Relaxed structures: I-42m Cu2HgGeS4(110) on Fd-3m La2Zr2O7(110)

2 cells of Cu2HgGeS4(110) on 1 of La2Zr2O7(110), with [1-10] along [1-10]; the film is strained by +3.3% and −1.8% in the plane and −1.0% along its normal. The learned potential PET-MAD placed the film on the substrate, for up to three pairs of terminations. DFT then relaxed up to 6 Å on each side of the interface, with the rest of the substrate held and the rest of the film rigid, and the same atoms of each slab alone.

The interface (24 Cu, 12 Ge, 12 Hg, 20 La, 70 O, 48 S and 20 Zr atoms), relaxed in r2SCAN+rVV10:
206
Lattice="7.6252 0 0 0 10.7837 0 0 0 57.6" pbc="T T F"
O 1.7 8.136 7.019
O 5.925 8.134 7.025
La 3.809 9.623 7.248
Zr 0 9.255 7.345
O 1.493 0.008 7.572
O 6.132 0.007 7.571
O 3.814 0.68 8.893
La 1.927 6.744 9.025
La 5.697 6.744 9.02
O 0 2.134 9.113
O 3.813 5.228 9.103
O 3.81 8.34 9.059
Zr 1.81 1.202 9.188
Zr 5.815 1.199 9.187
O 0 5.549 9.171
O 0.003 8.571 9.178
O 2.254 2.711 10.564
O 5.368 2.712 10.56
O 1.597 10.747 10.711
O 6.027 10.748 10.712
Zr 3.811 4.118 10.871
La 7.624 4.053 10.865
La 3.812 9.314 11.1
Zr 0 9.361 11.091
O 6.028 8.105 11.348
O 2.242 5.39 11.375
O 5.381 5.387 11.38
O 1.597 8.108 11.353
O 3.813 0 12.91
La 1.906 1.348 12.91
La 5.719 1.348 12.91
O 0 2.696 12.91
O 3.813 3.158 12.91
O 0 5.854 12.91
Zr 1.906 6.74 12.91
Zr 5.719 6.74 12.91
O 3.813 7.626 12.91
O 0 10.322 12.91
O 2.233 5.392 14.49
O 5.392 5.392 14.49
O 1.579 8.088 14.49
O 6.046 8.088 14.49
La 0 4.044 14.816
Zr 3.813 4.044 14.816
Zr 0 9.436 14.816
La 3.813 9.436 14.816
O 1.579 0 15.143
O 6.046 0 15.143
O 2.233 2.696 15.143
O 5.392 2.696 15.143
O 3.813 0.462 16.723
Zr 1.906 1.348 16.723
Zr 5.719 1.348 16.723
O 0 2.234 16.723
O 3.813 4.93 16.723
O 0 5.392 16.723
La 1.906 6.74 16.723
La 5.719 6.74 16.723
O 3.813 8.088 16.723
O 0 8.55 16.723
O 1.579 0 18.302
O 6.046 0 18.302
O 2.233 2.696 18.302
O 5.392 2.696 18.302
La 0 4.044 18.629
Zr 3.813 4.044 18.629
Zr 0 9.436 18.629
La 3.813 9.436 18.629
O 2.233 5.392 18.956
O 5.392 5.392 18.956
O 1.579 8.088 18.956
O 6.046 8.088 18.956
O 3.813 0 20.535
La 1.906 1.348 20.535
La 5.719 1.348 20.535
O 0 2.696 20.535
O 3.813 3.158 20.535
O 0 5.854 20.535
Zr 1.906 6.74 20.535
Zr 5.719 6.74 20.535
O 3.813 7.626 20.535
O 0 10.322 20.535
O 1.584 8.117 22.046
O 2.225 5.402 22.115
O 5.357 5.394 22.066
O 6.035 8.105 22.119
La 3.782 9.293 22.36
Zr 0.012 9.374 22.378
La 0.004 4.057 22.552
Zr 3.798 4.101 22.557
O 1.644 10.757 22.739
O 2.249 2.695 22.831
O 5.412 2.724 22.839
O 6.013 10.74 22.815
Zr 1.844 1.22 24.277
Zr 5.828 1.298 24.254
O 0.037 2.147 24.333
O 3.802 5.159 24.34
O 7.58 5.519 24.273
O 0.148 8.527 24.253
La 1.909 6.651 24.412
La 5.65 6.727 24.385
O 3.661 8.31 24.413
O 3.849 0.91 24.688
O 1.588 10.549 25.697
O 6.161 0.142 25.969
O 5.86 8.316 26.102
Zr 0.004 9.223 26.085
La 3.957 9.715 26.249
O 1.199 7.754 26.746
S 0.713 2.055 27.64
Cu 6.699 0.63 27.828
S 4.149 7.073 27.926
Cu 1.886 6.61 28.061
S 6.48 4.787 29.316
Ge 0.475 3.231 29.416
S 2.091 4.856 29.399
S 6.161 10.02 29.444
S 2.823 10.123 29.367
Ge 4.386 8.487 29.52
Hg 0.744 8.732 29.526
Hg 4.298 3.804 29.741
S 0.568 1.831 31.198
Cu 2.488 0.543 31.306
Cu 6.266 0.589 31.336
Cu 6.311 5.869 31.306
S 4.403 7.163 31.315
Cu 2.464 5.944 31.38
S 4.361 1.883 31.484
S 0.547 7.209 31.556
Hg 0.555 3.266 33.288
Ge 4.367 3.278 33.288
S 2.646 4.732 33.288
S 6.091 4.728 33.288
Ge 0.555 8.669 33.288
Hg 4.368 8.658 33.288
S 2.278 10.12 33.288
S 6.458 10.124 33.288
S 4.367 1.83 35.019
S 0.554 7.222 35.019
Cu 2.46 0.576 35.21
Cu 6.27 0.576 35.21
Cu 2.457 5.968 35.21
Cu 6.273 5.968 35.21
S 0.553 1.829 35.402
S 4.366 7.221 35.402
Ge 0.555 3.278 37.131
Hg 4.368 3.266 37.131
S 2.278 4.728 37.131
S 6.458 4.732 37.131
Hg 0.555 8.658 37.131
Ge 4.367 8.669 37.131
S 2.646 10.124 37.131
S 6.091 10.12 37.131
S 0.554 1.83 38.862
S 4.367 7.222 38.862
Cu 2.457 0.576 39.053
Cu 6.273 0.576 39.053
Cu 2.46 5.968 39.053
Cu 6.27 5.968 39.053
S 4.366 1.829 39.245
S 0.553 7.221 39.245
Hg 0.555 3.266 40.974
Ge 4.367 3.278 40.975
S 2.646 4.732 40.974
S 6.091 4.728 40.975
Ge 0.555 8.669 40.975
Hg 4.368 8.658 40.974
S 2.278 10.12 40.975
S 6.458 10.124 40.974
S 4.367 1.83 42.706
S 0.554 7.222 42.706
Cu 2.46 0.576 42.897
Cu 6.27 0.576 42.897
Cu 2.457 5.968 42.897
Cu 6.273 5.968 42.897
S 0.553 1.829 43.089
S 4.366 7.221 43.089
Ge 0.555 3.278 44.818
Hg 4.368 3.266 44.818
S 2.278 4.728 44.818
S 6.458 4.732 44.818
Hg 0.555 8.658 44.818
Ge 4.367 8.669 44.818
S 2.646 10.124 44.818
S 6.091 10.12 44.818
S 0.527 1.81 46.539
S 4.34 7.201 46.539
Cu 2.479 0.648 46.69
Cu 6.292 6.04 46.69
Cu 6.25 0.508 46.804
Cu 2.437 5.9 46.804
S 4.384 1.877 46.963
S 0.571 7.269 46.963
Hg 0.792 3.597 48.281
Hg 4.605 8.989 48.281
S 6.129 4.637 48.526
S 2.316 10.029 48.526
Ge 4.334 3.24 48.806
S 2.776 4.863 48.809
Ge 0.521 8.632 48.806
S 6.588 10.255 48.809
Cu 3.081 0.704 49.864
Cu 6.893 6.095 49.864
S 4.376 2.159 50.673
S 0.563 7.551 50.673

The strained slab of I-42m Cu2HgGeS4(110) alone (24 Cu, 12 Ge, 12 Hg and 48 S atoms), relaxed in r2SCAN+rVV10:
96
Lattice="7.6252 0 0 0 10.7837 0 0 0 38.4" pbc="T T F"
S 0.572 2.061 7.583
S 4.385 7.452 7.583
Cu 6.899 0.603 8.39
Cu 3.087 5.993 8.39
Ge 0.531 3.128 9.455
S 6.608 4.763 9.464
Ge 4.343 8.519 9.454
S 2.794 10.153 9.464
S 2.324 4.529 9.711
S 6.135 9.923 9.711
Hg 4.611 3.508 9.957
Hg 0.796 8.901 9.957
S 0.593 1.781 11.3
S 4.406 7.173 11.3
Cu 2.471 0.431 11.458
Cu 6.321 0.53 11.534
Cu 6.284 5.823 11.458
Cu 2.509 5.921 11.533
S 4.376 1.72 11.709
S 0.564 7.112 11.709
Hg 0.578 3.176 13.436
Ge 4.39 3.187 13.436
S 2.669 4.642 13.436
S 6.113 4.638 13.436
Ge 0.577 8.579 13.436
Hg 4.391 8.568 13.436
S 2.301 10.03 13.436
S 6.481 10.033 13.436
S 4.389 1.739 15.167
S 0.577 7.131 15.167
Cu 2.483 0.485 15.358
Cu 6.293 0.485 15.358
Cu 2.48 5.877 15.358
Cu 6.296 5.877 15.358
S 0.576 1.738 15.55
S 4.389 7.13 15.55
Ge 0.577 3.187 17.28
Hg 4.391 3.176 17.279
S 2.301 4.638 17.28
S 6.481 4.642 17.279
Hg 0.578 8.568 17.279
Ge 4.39 8.579 17.28
S 2.669 10.033 17.279
S 6.113 10.03 17.28
S 0.577 1.739 19.01
S 4.389 7.131 19.01
Cu 2.48 0.485 19.202
Cu 6.296 0.485 19.201
Cu 2.483 5.877 19.201
Cu 6.293 5.877 19.202
S 4.389 1.738 19.394
S 0.576 7.13 19.394
Hg 0.578 3.176 21.123
Ge 4.39 3.187 21.123
S 2.669 4.642 21.123
S 6.113 4.638 21.123
Ge 0.577 8.579 21.123
Hg 4.391 8.568 21.123
S 2.301 10.03 21.123
S 6.481 10.033 21.123
S 4.389 1.739 22.854
S 0.577 7.131 22.854
Cu 2.483 0.485 23.045
Cu 6.293 0.485 23.045
Cu 2.48 5.877 23.045
Cu 6.296 5.877 23.045
S 0.576 1.738 23.237
S 4.389 7.13 23.237
Ge 0.577 3.187 24.966
Hg 4.391 3.176 24.966
S 2.301 4.638 24.966
S 6.481 4.642 24.966
Hg 0.578 8.568 24.966
Ge 4.39 8.579 24.966
S 2.669 10.033 24.966
S 6.113 10.03 24.966
S 0.55 1.719 26.687
S 4.363 7.111 26.687
Cu 2.502 0.558 26.838
Cu 6.315 5.95 26.838
Cu 6.273 0.418 26.953
Cu 2.46 5.809 26.953
S 4.407 1.787 27.111
S 0.594 7.178 27.111
Hg 0.815 3.506 28.429
Hg 4.628 8.898 28.429
S 6.152 4.546 28.674
S 2.339 9.938 28.674
Ge 4.357 3.149 28.954
S 2.799 4.773 28.957
Ge 0.544 8.541 28.954
S 6.611 10.165 28.957
Cu 3.103 0.613 30.012
Cu 6.916 6.005 30.012
S 4.398 2.069 30.822
S 0.586 7.46 30.822
